Relaxed structures from a DFT study of Y on Al's site in AlN (P63mc)

They can include metastable forms and reference structures, such as a clean host or a free molecule. Learned potentials proposed many of the starting structures, and made any amorphous part.

A periodic cell (Al149N150Y), relaxed in HSEsol:
300
Lattice="15.4668 0 0 -7.7334 13.3947 0 0 0 14.8366" pbc="T T T"
Al 9.279 1.783 -0.001
Al 0.001 12.503 -0.001
Al 3.09 12.503 -0.001
N 9.279 6.871 1.799
N -4.405 9.96 1.799
N 7.495 9.959 1.799
N -0.001 1.789 1.891
N 3.091 1.789 1.891
N 6.187 1.785 1.888
N 9.279 1.777 1.889
N 12.37 1.785 1.888
N 7.707 4.409 1.885
N 10.85 4.41 1.885
N -1.545 4.464 1.891
N 1.545 4.465 1.889
N 4.635 4.464 1.891
N -3.102 7.148 1.89
N 0.001 7.142 1.891
N 3.089 7.142 1.891
N 6.192 7.148 1.89
N -1.488 9.829 1.885
N 1.545 9.825 1.888
N 4.578 9.829 1.885
N -6.188 12.494 1.89
N 0.006 12.506 1.889
N 3.084 12.506 1.888
N -3.059 12.551 1.885
N 6.15 12.551 1.885
Y 9.279 8.93 2.394
Al 1.545 0.895 2.471
Al 4.647 0.915 2.477
Al 7.732 0.893 2.471
Al 10.825 0.893 2.47
Al 13.911 0.914 2.477
Al 0.002 3.574 2.472
Al 3.088 3.574 2.473
Al 6.171 3.554 2.477
Al 9.279 3.558 2.467
Al 12.387 3.554 2.477
Al 1.545 6.247 2.473
Al 7.71 6.176 2.467
Al 10.847 6.176 2.467
Al -1.547 6.25 2.471
Al 4.637 6.25 2.471
Al -3.019 8.948 2.467
Al 0.021 8.926 2.477
Al 3.069 8.926 2.477
Al 6.11 8.948 2.467
Al -1.536 11.616 2.467
Al 1.545 11.609 2.47
Al 4.627 11.616 2.467
Al -4.588 11.665 2.467
Al 7.678 11.665 2.467
N 1.545 0.891 4.363
N 4.639 0.898 4.368
N 7.731 0.894 4.363
N 10.826 0.894 4.363
N 13.919 0.898 4.368
N 0 3.573 4.363
N 3.091 3.573 4.363
N 6.181 3.57 4.368
N 9.279 3.571 4.362
N 12.376 3.57 4.368
N 1.545 6.249 4.363
N 7.734 6.247 4.364
N 10.824 6.247 4.364
N -1.55 6.252 4.363
N 4.64 6.252 4.363
N -3.093 8.933 4.364
N 0.002 8.928 4.368
N 3.088 8.928 4.368
N 6.183 8.933 4.364
N -4.637 11.609 4.364
N -1.548 11.609 4.362
N 1.545 11.608 4.363
N 4.638 11.609 4.362
N 7.728 11.609 4.364
N 9.279 8.93 4.583
Al 0 1.787 4.946
Al 3.091 1.787 4.946
Al 6.186 1.785 4.95
Al 9.279 1.785 4.943
Al 12.371 1.785 4.95
Al -1.546 4.465 4.946
Al 1.545 4.465 4.946
Al 4.637 4.465 4.946
Al 7.73 4.459 4.949
Al 10.827 4.459 4.949
Al -3.097 7.145 4.947
Al -0.001 7.142 4.946
Al 3.091 7.142 4.946
Al 6.188 7.145 4.947
Al -1.542 9.824 4.949
Al 1.545 9.824 4.95
Al 4.633 9.824 4.949
Al -6.188 12.499 4.947
Al -3.091 12.506 4.949
Al 0 12.502 4.943
Al 3.091 12.502 4.943
Al 6.181 12.506 4.949
Al 9.279 7.118 5.007
Al -4.619 9.836 5.007
Al 7.709 9.836 5.007
N -0.001 1.787 6.835
N 3.092 1.787 6.835
N 6.186 1.785 6.838
N 9.279 1.785 6.834
N 12.371 1.786 6.838
N -1.547 4.465 6.835
N 1.545 4.465 6.835
N 4.637 4.465 6.835
N 7.73 4.462 6.839
N 10.827 4.462 6.839
N -3.097 7.145 6.842
N -0.001 7.143 6.835
N 3.091 7.143 6.835
N 6.187 7.145 6.842
N -1.545 9.823 6.84
N 1.545 9.824 6.838
N 4.635 9.823 6.84
N -6.188 12.499 6.842
N -3.093 12.505 6.839
N -0.001 12.502 6.834
N 3.091 12.502 6.834
N 6.184 12.505 6.84
N 9.279 7.118 6.883
N -4.619 9.836 6.883
N 7.71 9.836 6.883
Al 1.545 0.895 7.417
Al 4.639 0.896 7.418
Al 7.733 0.893 7.417
Al 10.824 0.893 7.417
Al 13.918 0.896 7.418
Al -0.001 3.573 7.418
Al 3.091 3.573 7.418
Al 6.183 3.57 7.418
Al 9.279 3.57 7.418
Al 12.374 3.57 7.418
Al 1.545 6.25 7.418
Al 7.726 6.242 7.439
Al 10.831 6.242 7.439
Al -1.547 6.25 7.417
Al 4.637 6.25 7.417
Al -3.084 8.929 7.439
Al 0.001 8.929 7.418
Al 3.089 8.929 7.418
Al 6.175 8.929 7.439
Al 9.279 8.93 7.404
Al -4.637 11.618 7.439
Al -1.546 11.61 7.418
Al 1.545 11.61 7.417
Al 4.637 11.61 7.418
Al 7.728 11.618 7.439
N 1.545 0.897 9.305
N 4.638 0.895 9.307
N 7.732 0.893 9.307
N 10.825 0.893 9.307
N 13.919 0.895 9.307
N -0.001 3.573 9.307
N 3.091 3.573 9.307
N 6.183 3.571 9.307
N 9.279 3.569 9.306
N 12.374 3.571 9.307
N -1.545 6.249 9.305
N 1.545 6.25 9.307
N 4.635 6.249 9.305
N 7.729 6.248 9.326
N 10.829 6.248 9.326
N -3.09 8.929 9.326
N 0 8.928 9.307
N 3.09 8.928 9.307
N 6.181 8.929 9.326
N 9.279 8.93 9.31
N -4.64 11.613 9.326
N -1.546 11.61 9.306
N 1.545 11.609 9.307
N 4.636 11.61 9.306
N 7.731 11.613 9.326
Al -0.001 1.788 9.889
Al 3.092 1.788 9.889
Al 6.186 1.786 9.888
Al 9.279 1.784 9.89
Al 12.372 1.786 9.888
Al -1.547 4.464 9.889
Al 1.545 4.465 9.89
Al 4.637 4.464 9.889
Al 7.731 4.458 9.891
Al 10.826 4.458 9.891
Al -3.088 7.14 9.892
Al 0 7.143 9.889
Al 3.091 7.143 9.889
Al 6.178 7.14 9.892
Al 9.279 7.149 9.897
Al -4.646 9.82 9.897
Al -1.542 9.826 9.891
Al 1.545 9.823 9.888
Al 4.632 9.826 9.89
Al 7.736 9.82 9.897
Al -6.188 12.51 9.892
Al -3.089 12.506 9.891
Al 0 12.503 9.89
Al 3.091 12.503 9.89
Al 6.18 12.506 9.891
N -0.001 1.788 11.779
N 3.092 1.788 11.779
N 6.186 1.785 11.776
N 9.279 1.784 11.78
N 12.371 1.785 11.777
N -1.547 4.464 11.779
N 1.545 4.465 11.78
N 4.637 4.464 11.779
N 7.732 4.456 11.775
N 10.825 4.456 11.775
N -3.086 7.139 11.774
N 0 7.143 11.779
N 3.09 7.143 11.779
N 6.177 7.139 11.774
N 9.279 7.148 11.799
N -4.645 9.821 11.799
N -1.54 9.827 11.776
N 1.545 9.824 11.776
N 4.631 9.827 11.775
N 7.736 9.821 11.799
N -6.188 12.512 11.774
N -3.087 12.506 11.776
N 0 12.503 11.78
N 3.09 12.503 11.78
N 6.177 12.506 11.776
Al 7.721 6.242 12.345
Al 10.837 6.242 12.345
Al -3.081 8.925 12.346
Al 6.172 8.924 12.345
Al -4.639 11.623 12.346
Al 7.73 11.623 12.345
Al 1.545 0.898 12.364
Al 4.64 0.897 12.36
Al 7.732 0.893 12.362
Al 10.825 0.893 12.362
Al 13.917 0.897 12.36
Al -0.001 3.572 12.363
Al 3.092 3.572 12.363
Al 6.183 3.569 12.36
Al 9.279 3.569 12.362
Al 12.374 3.569 12.36
Al -1.544 6.248 12.364
Al 4.634 6.248 12.364
Al 1.545 6.25 12.363
Al 0.002 8.929 12.36
Al 3.088 8.929 12.36
Al 9.279 8.93 12.401
Al -1.545 11.61 12.363
Al 1.545 11.609 12.362
Al 4.636 11.61 12.362
N 4.64 0.902 14.247
N 13.918 0.902 14.247
N 6.178 3.567 14.247
N 12.379 3.567 14.247
N 7.708 6.231 14.224
N 10.85 6.231 14.224
N -3.066 8.919 14.225
N 0.006 8.926 14.247
N 3.084 8.926 14.247
N 6.156 8.919 14.224
N -4.636 11.64 14.225
N 7.727 11.64 14.224
N 1.545 0.9 14.255
N 7.732 0.893 14.252
N 10.826 0.893 14.252
N 0 3.573 14.253
N 3.091 3.573 14.253
N 9.279 3.57 14.253
N -1.542 6.248 14.255
N 1.545 6.249 14.253
N 4.633 6.248 14.255
N 9.279 8.93 14.343
N -1.546 11.61 14.253
N 1.545 11.608 14.252
N 4.637 11.61 14.253
Al -0.003 1.788 14.835
Al 3.093 1.788 14.835
Al 6.185 1.786 14.834
Al 12.372 1.786 14.834
Al -1.547 4.463 14.835
Al 1.545 4.465 14.834
Al 4.637 4.463 14.835
Al 7.724 4.452 14.833
Al 10.833 4.452 14.833
Al -3.091 7.142 14.827
Al 0.001 7.144 14.835
Al 3.089 7.144 14.835
Al 6.182 7.142 14.826
Al 9.279 7.067 14.789
Al -1.533 9.823 14.833
Al 1.545 9.823 14.834
Al 4.623 9.823 14.832
Al -4.575 9.861 14.789
Al 7.665 9.861 14.788
Al -6.188 12.506 14.826
Al -3.087 12.515 14.833
Al 6.178 12.515 14.832
